Relaxed crystal structures

Lu3Pt (Pnma), relaxed in r2SCAN:
{"group": "Pnma", "cell": {"a": 6.89, "b": 9.28, "c": 6.321}, "sites": [["Lu", "4c", 0.0249, 0.25, 0.1234], ["Lu", "8d", 0.1805, 0.0596, 0.684], ["Pt", "4c", 0.3927, 0.25, 0.9571]]}

Lu5Pt3 (P63/mcm), relaxed in r2SCAN:
{"group": "P6_3/mcm", "cell": {"a": 8.277, "c": 5.947}, "sites": [["Lu", "4d", "1/3", "2/3", 0], ["Lu", "6g", 0.2465, 0, 0.25], ["Pt", "6g", 0.6047, 0, 0.25]]}

Lu2Pt (Pnma), relaxed in r2SCAN:
{"group": "Pnma", "cell": {"a": 6.954, "b": 4.663, "c": 8.549}, "sites": [["Lu", "4c", 0.8554, 0.25, 0.0781], ["Lu", "4c", 0.9881, 0.25, 0.6686], ["Pt", "4c", 0.2584, 0.25, 0.0965]]}

Lu2PtH2 (P-3m1), relaxed in r2SCAN:
{"group": "P-3m1", "cell": {"a": 3.646, "c": 6.631}, "sites": [["Pt", "1a", 0, 0, 0], ["Lu", "2d", "1/3", "2/3", 0.2795], ["H", "2d", "1/3", "2/3", 0.6037]]}

Lu2Pt (P-3m1), relaxed in r2SCAN:
{"group": "P-3m1", "cell": {"a": 3.985, "c": 6.025}, "sites": [["Pt", "1a", 0, 0, 0], ["Lu", "2d", "1/3", "2/3", 0.2466]]}

Lu5Pt2Sb (I4/mcm), relaxed in r2SCAN:
{"group": "I4/mcm", "cell": {"a": 7.527, "c": 13.413}, "sites": [["Lu", "4c", 0, 0, 0], ["Lu", "16l", 0.1555, 0.6555, 0.1403], ["Pt", "8h", 0.3598, 0.8598, 0], ["Sb", "4a", 0, 0, 0.25]]}

Lu5Pt2Sn (I4/mcm), relaxed in r2SCAN:
{"group": "I4/mcm", "cell": {"a": 7.605, "c": 13.21}, "sites": [["Lu", "4c", 0, 0, 0], ["Lu", "16l", 0.1573, 0.6573, 0.1396], ["Pt", "8h", 0.3622, 0.8622, 0], ["Sn", "4a", 0, 0, 0.25]]}

Lu5Pt2Sn (I4/mcm), relaxed in PBE:
{"group": "I4/mcm", "cell": {"a": 7.641, "c": 13.358}, "sites": [["Lu", "4c", 0, 0, 0], ["Lu", "16l", 0.1582, 0.6582, 0.1396], ["Pt", "8h", 0.3627, 0.8627, 0], ["Sn", "4a", 0, 0, 0.25]]}

Lu5Pt2In (I4/mcm), relaxed in r2SCAN:
{"group": "I4/mcm", "cell": {"a": 7.651, "c": 13.158}, "sites": [["Lu", "4c", 0, 0, 0], ["Lu", "16l", 0.1585, 0.6585, 0.1381], ["Pt", "8h", 0.3622, 0.8622, 0], ["In", "4a", 0, 0, 0.25]]}

Lu3Y2Pt2In (I-42m), relaxed in r2SCAN:
{"group": "I-42m", "cell": {"a": 7.712, "c": 13.403}, "sites": [["Lu", "4d", 0, 0.5, 0.25], ["Y", "8i", 0.1625, 0.1625, 0.1108], ["Lu", "8i", 0.1579, 0.1579, 0.3846], ["Pt", "8i", 0.3628, 0.3628, 0.2502], ["In", "4c", 0, 0.5, 0]]}

Lu5Pt2Ga (I4/mcm), relaxed in r2SCAN:
{"group": "I4/mcm", "cell": {"a": 7.531, "c": 12.969}, "sites": [["Lu", "4c", 0, 0, 0], ["Lu", "16l", 0.1597, 0.6597, 0.1434], ["Pt", "8h", 0.3625, 0.8625, 0], ["Ga", "4a", 0, 0, 0.25]]}

Lu3Y2Pt2Sn (I-42m), relaxed in r2SCAN:
{"group": "I-42m", "cell": {"a": 7.653, "c": 13.522}, "sites": [["Lu", "4d", 0, 0.5, 0.25], ["Y", "8i", 0.1627, 0.1627, 0.1102], ["Lu", "8i", 0.1572, 0.1572, 0.3859], ["Pt", "8i", 0.3627, 0.3627, 0.2503], ["Sn", "4c", 0, 0.5, 0]]}

Lu3Y2Pt2Pb (I-42m), relaxed in r2SCAN:
{"group": "I-42m", "cell": {"a": 7.685, "c": 13.605}, "sites": [["Lu", "4d", 0, 0.5, 0.25], ["Y", "8i", 0.1622, 0.1622, 0.1118], ["Lu", "8i", 0.1567, 0.1567, 0.3835], ["Pt", "8i", 0.3623, 0.3623, 0.2503], ["Pb", "4c", 0, 0.5, 0]]}

Lu3Y2Pt2In (I4cm), relaxed in r2SCAN:
{"group": "I4cm", "cell": {"a": 7.71, "c": 13.391}, "sites": [["Lu", "4a", 0, 0, 0], ["Y", "8c", 0.1608, 0.6608, 0.1427], ["Lu", "8c", 0.1584, 0.6584, 0.868], ["Pt", "8c", 0.3625, 0.8625, 0.9989], ["In", "4a", 0, 0, 0.254]]}

Lu3Y2Pt2In (Cmcm), relaxed in r2SCAN:
{"group": "Cmcm", "cell": {"a": 15.191, "b": 8.382, "c": 6.111}, "sites": [["Lu", "8e", 0.3237, 0, 0], ["Lu", "4c", 0, 0.2258, 0.25], ["Y", "8g", 0.1292, 0.8786, 0.25], ["Pt", "8g", 0.3036, 0.6983, 0.25], ["In", "4c", 0, 0.5892, 0.25]]}
